Relaxed surfaces of Y4Zr3O12 (P1)

Miller indices refer to the conventional cell with roughly a = 6.4 Å, b = 6.4 Å, c = 6.4 Å, alpha = 99.4°, beta = 99.4°, gamma = 99.4°. A slab's termination, or an adsorbate's site, needn't be the most stable one. Unless it was free, the lattice is the bulk crystal's, which may come from another functional.

A (111) slab (48 O, 16 Y and 12 Zr atoms), relaxed in r2SCAN with the first 32 atoms held:
76
Lattice="9.7139 0 0 4.754 8.612 0 0 0 26.7787" pbc="T T F"
O 11.568 5.766 11.308
O 8.75 7.857 11.315
O 8.325 4.529 11.384
Zr 7.381 6.358 11.689
Y 10.426 3.834 11.756
Y 11.041 7.881 11.763
Y 9.669 0.293 11.915
Y 3.275 1.364 12.018
Zr 3.881 5.401 12.019
Zr 6.947 2.915 12.113
O 5.585 1.405 12.409
O 2.923 3.568 12.434
O 5.848 4.696 12.365
O 13.217 7.259 12.798
O 8.781 2.204 12.898
O 1.807 0.08 13.106
O 7.75 6.271 13.673
O 10.411 4.203 14.005
O 10.815 7.672 13.966
O 6.724 2.996 14.319
O 3.907 5.087 14.326
O 3.481 1.759 14.395
Zr 2.538 3.588 14.7
Y 5.583 1.064 14.767
Y 6.197 5.112 14.774
Y 9.579 6.135 14.926
Zr 8.751 2.631 15.03
Y 12.899 7.206 15.029
Zr 2.103 0.145 15.125
O 7.794 0.798 15.445
O 10.719 1.926 15.377
O 5.495 7.247 15.421
O 2.746 3.793 8.049
O 6.202 4.67 7.971
O 5.539 0.964 8.111
O 6.879 8.542 8.246
O 13.129 7.207 8.31
O 8.812 1.859 8.358
Zr 7.43 0.395 8.721
Y 4.817 3.126 8.7
Y 5.66 6.647 8.716
Y 1.42 2.085 8.766
Y 8.069 4.103 9.069
Zr 8.759 8.28 9.132
Zr 11.931 5.514 9.15
O 10.672 7.315 9.319
O 10.316 4.202 9.441
O 7.804 6.345 9.469
O 3.595 1.546 9.822
O 4.043 5.016 9.991
O 6.564 2.901 10.123
O 7.788 0.423 10.685
O 1.178 1.833 10.937
O 5.583 7.034 10.962
O 8.381 4.495 15.835
O 8.68 8.03 15.882
O 11.48 5.945 16.133
O 2.976 3.426 16.667
O 5.452 1.422 16.937
O 5.993 4.836 17.035
O 1.816 0.206 17.287
O 8.884 2.301 17.28
O 13.136 7.796 17.566
Zr 7.282 0.985 17.67
Y 1.428 2.361 17.721
Y 5.486 6.846 17.741
Y 8.109 4.38 18.029
Zr 8.641 8.443 17.964
Y 4.727 3.314 18.127
Zr 11.727 6.053 18.112
O 10.411 4.518 18.447
O 7.736 6.668 18.463
O 10.63 7.838 18.464
O 3.811 5.379 18.723
O 3.388 1.606 18.825
O 6.824 2.669 18.833

A (01-2) slab (48 O, 16 Y and 12 Zr atoms), relaxed in r2SCAN with the first 36 atoms held:
76
Lattice="6.3402 0 0 -3.126 12.8271 0 0 0 26.552" pbc="T T F"
O -0.019 3.451 10.797
O 6.115 0.095 10.94
O 0.066 7.575 11.072
O 0.303 10.933 11.072
O 2.88 9.416 11.44
Zr 2.216 0.047 11.5
Zr 2.085 3.485 11.576
Y -1.244 9.281 11.641
Y -0.818 5.491 11.824
Y 2.137 7.346 11.756
Zr 2.181 11.264 11.862
Y 5.196 1.906 11.974
O 1.381 5.308 12.167
O 3.926 3.876 12.402
O 1.367 1.749 12.554
O 4.197 7.155 12.571
O 3.946 0.085 12.707
O -1.94 11.424 12.651
O -0.939 9.178 13.845
O 2.115 10.828 13.895
O 1.908 7.472 14.038
O 5.326 2.126 14.17
O -0.777 5.483 14.17
O 1.8 3.966 14.538
Zr 4.35 7.424 14.597
Y 4.016 3.831 14.739
Zr -2.121 10.862 14.674
Y 4.442 0.041 14.922
Y 1.057 1.896 14.854
Zr 1.101 5.814 14.959
Y 0.99 9.283 15.072
O -2.825 12.685 15.265
O -0.28 11.253 15.5
O 3.117 1.705 15.669
O 3.32 5.974 15.748
O 3.501 9.127 15.651
O 4.07 7.242 7.633
O 4.415 3.703 7.921
O 1.065 5.471 7.913
O 1.203 8.941 7.948
O 4.256 0.182 8.018
O 0.792 2.125 8.163
Zr 3.294 5.471 8.453
Y 3.012 1.904 8.567
Zr 3.085 8.783 8.71
Y 6.283 0.086 8.759
Zr 0.044 3.943 8.756
Y -0.11 7.376 8.775
Y 0.397 10.949 8.782
O 2.597 10.829 9.052
O -1.309 9.312 9.254
O -1.092 12.598 9.454
O 2.303 3.992 9.608
O -1.285 5.566 9.585
O 2.522 7.076 9.642
O 3.291 1.764 10.711
O -0.276 7.496 15.799
O 0.571 2.162 16.897
O 4.384 3.718 16.943
O 1.003 5.401 16.943
O 1.171 9.53 17.245
O 1.346 12.8 17.22
O -2.543 11.29 17.681
Zr 0.066 0.467 17.803
Zr 3.389 1.933 17.76
Zr 3.176 5.367 17.796
Y -0.315 11.177 17.804
Y 3.254 9.158 17.885
Y 0.173 7.446 17.992
Y -0.063 3.851 18.16
O 2.083 0.507 18.491
O 2.371 7.166 18.474
O 2.334 3.659 18.585
O -1.301 5.766 18.568
O -1.063 9.148 18.607
O 5.19 1.869 18.852

A (20-1) slab (48 O, 16 Y and 12 Zr atoms), relaxed in r2SCAN with the first 35 atoms held:
76
Lattice="6.3611 0 0 2.9111 13.2061 0 0 0 26.4133" pbc="T T F"
O 4.338 7.497 10.949
O 1.027 2.272 11.16
O 7.045 5.287 11.153
O 4.267 3.79 11.283
Y 1.911 7.403 11.491
Zr 2.181 3.886 11.64
Y 5.313 1.763 11.735
Y 8.374 10.964 11.718
Zr 5.068 5.757 11.75
Zr 4.912 12.875 11.798
Y 5.175 9.327 11.966
O 3.26 1.157 12.329
O 2.906 12.99 12.258
O 6.286 11.433 12.396
O 3.02 5.753 12.495
O 2.872 9.106 12.552
O 6.317 7.44 12.766
O 1.936 3.523 13.648
O 5.329 5.236 13.777
O 5.525 1.77 13.948
O 5.125 9.75 14.158
O 4.782 12.766 14.152
O 8.364 11.268 14.282
Y 3.098 1.676 14.49
Zr 6.279 11.364 14.639
Zr 6.254 0.03 14.749
Y 3.2 5.236 14.717
Y 3.05 9.241 14.734
Zr 6.098 7.148 14.797
Y 6.361 3.6 14.965
O 4.092 7.263 15.257
O 7.358 8.635 15.328
O 7.473 5.705 15.394
O 4.207 0.025 15.494
O 4.059 3.379 15.551
O 3.126 1.801 7.84
O 3.106 13.037 7.849
O 6.392 3.693 8.007
O 6.114 8.117 8.099
O 5.879 11.051 8.134
O 2.997 9.548 8.285
Y 7.111 13.154 8.445
Zr 7.271 9.621 8.704
Y 1.119 1.795 8.812
Y 4.305 3.372 8.813
Y 4.145 7.595 8.775
Zr 3.882 11.488 8.81
Zr 7.088 5.317 9.01
O 2.059 6.867 9.239
O 5.087 5.588 9.381
O 2.238 4.002 9.469
O 5.203 1.544 9.574
O 8.152 11.504 9.58
O 5.1 13.151 9.77
O 7.091 9.213 10.664
O 4.141 10.947 10.827
O 1.145 1.727 15.74
O 6.032 10.967 16.654
O 3.078 12.648 16.701
O 3.136 9.333 16.874
O 5.99 7.015 17.097
O 3.239 5.455 17.189
O 6.322 4.128 17.277
Zr 7.552 5.703 17.45
Zr 3.969 7.652 17.563
Y 7.179 9.205 17.641
Y 4.217 3.402 17.715
Y 7.25 12.705 17.715
Zr 1.016 1.325 17.751
Y 4.011 11.042 18.024
O 5.391 1.505 18.219
O 2.284 2.74 18.3
O 2.05 7.391 18.392
O 5.083 13.014 18.459
O 5.037 9.001 18.597
O 8.188 10.976 18.599

A (1-20) slab (48 O, 16 Y and 12 Zr atoms), relaxed in r2SCAN with the first 35 atoms held:
76
Lattice="6.5732 0 0 3.1811 12.7961 0 0 0 26.2661" pbc="T T F"
O 6.463 3.365 10.817
O 6.59 7.526 10.757
O 6.728 10.846 10.868
O 3.077 9.197 10.962
Zr 5.643 12.705 11.407
Y 2.168 7.283 11.525
Y 5.232 9.218 11.455
Y 8.824 11.179 11.544
Y 2.105 3.423 11.588
Zr 5.321 1.897 11.711
Zr 5.686 5.381 11.685
O 4.259 3.892 12.13
O 7.699 5.396 12.069
O 4.329 6.958 12.32
O 4.454 11.298 12.319
O 1.483 1.423 12.363
O 4.175 0.048 12.626
O 5.708 9.022 13.64
O 8.312 7.674 13.67
O 5.574 2.031 13.752
O 8.628 10.666 13.812
O 5.712 5.351 13.863
O 2.061 3.702 13.957
Zr 4.626 7.21 14.402
Y 1.151 1.788 14.52
Y 4.215 3.723 14.45
Y 7.808 5.684 14.539
Y 4.27 10.724 14.583
Zr 7.486 9.198 14.706
Zr 7.85 12.683 14.68
O 6.424 11.194 15.125
O 3.29 12.697 15.064
O 3.313 1.464 15.315
O 3.438 5.803 15.314
O 3.647 8.724 15.358
O 4.489 7.141 7.698
O 4.465 3.584 7.84
O 7.218 5.831 7.777
O 0.924 1.928 7.928
O 7.467 12.762 7.945
O 7.512 8.995 7.99
Y 3.069 1.869 8.452
Zr 3.565 5.372 8.494
Y 6.472 0.095 8.575
Y 6.649 3.895 8.559
Zr 6.342 7.384 8.603
Y 3.128 8.819 8.68
Zr 6.838 10.893 8.789
O 5.224 9.479 9.088
O 8.877 10.903 9.152
O 2.285 3.973 9.37
O 5.234 12.446 9.387
O 2.559 6.866 9.469
O 5.177 5.498 9.681
O 3.55 1.705 10.623
O 6.117 0.389 10.656
O 6.357 7.352 15.606
O 0.652 2.26 16.554
O 4.667 3.613 16.616
O 7.585 5.146 16.745
O 7.811 9.407 16.731
O 7.887 12.597 16.888
O 4.122 10.951 17.021
Y 0.216 0.299 17.422
Y 6.299 11.029 17.38
Zr 3.596 1.754 17.509
Y 3.359 8.937 17.461
Y 3.193 5.201 17.556
Zr 6.727 7.143 17.611
Zr 6.37 3.682 17.656
O 2.367 0.264 18.132
O 5.501 8.677 18.113
O 2.133 7.156 18.196
O 2.544 3.292 18.294
O 5.481 5.629 18.26
O 5.449 1.955 18.499
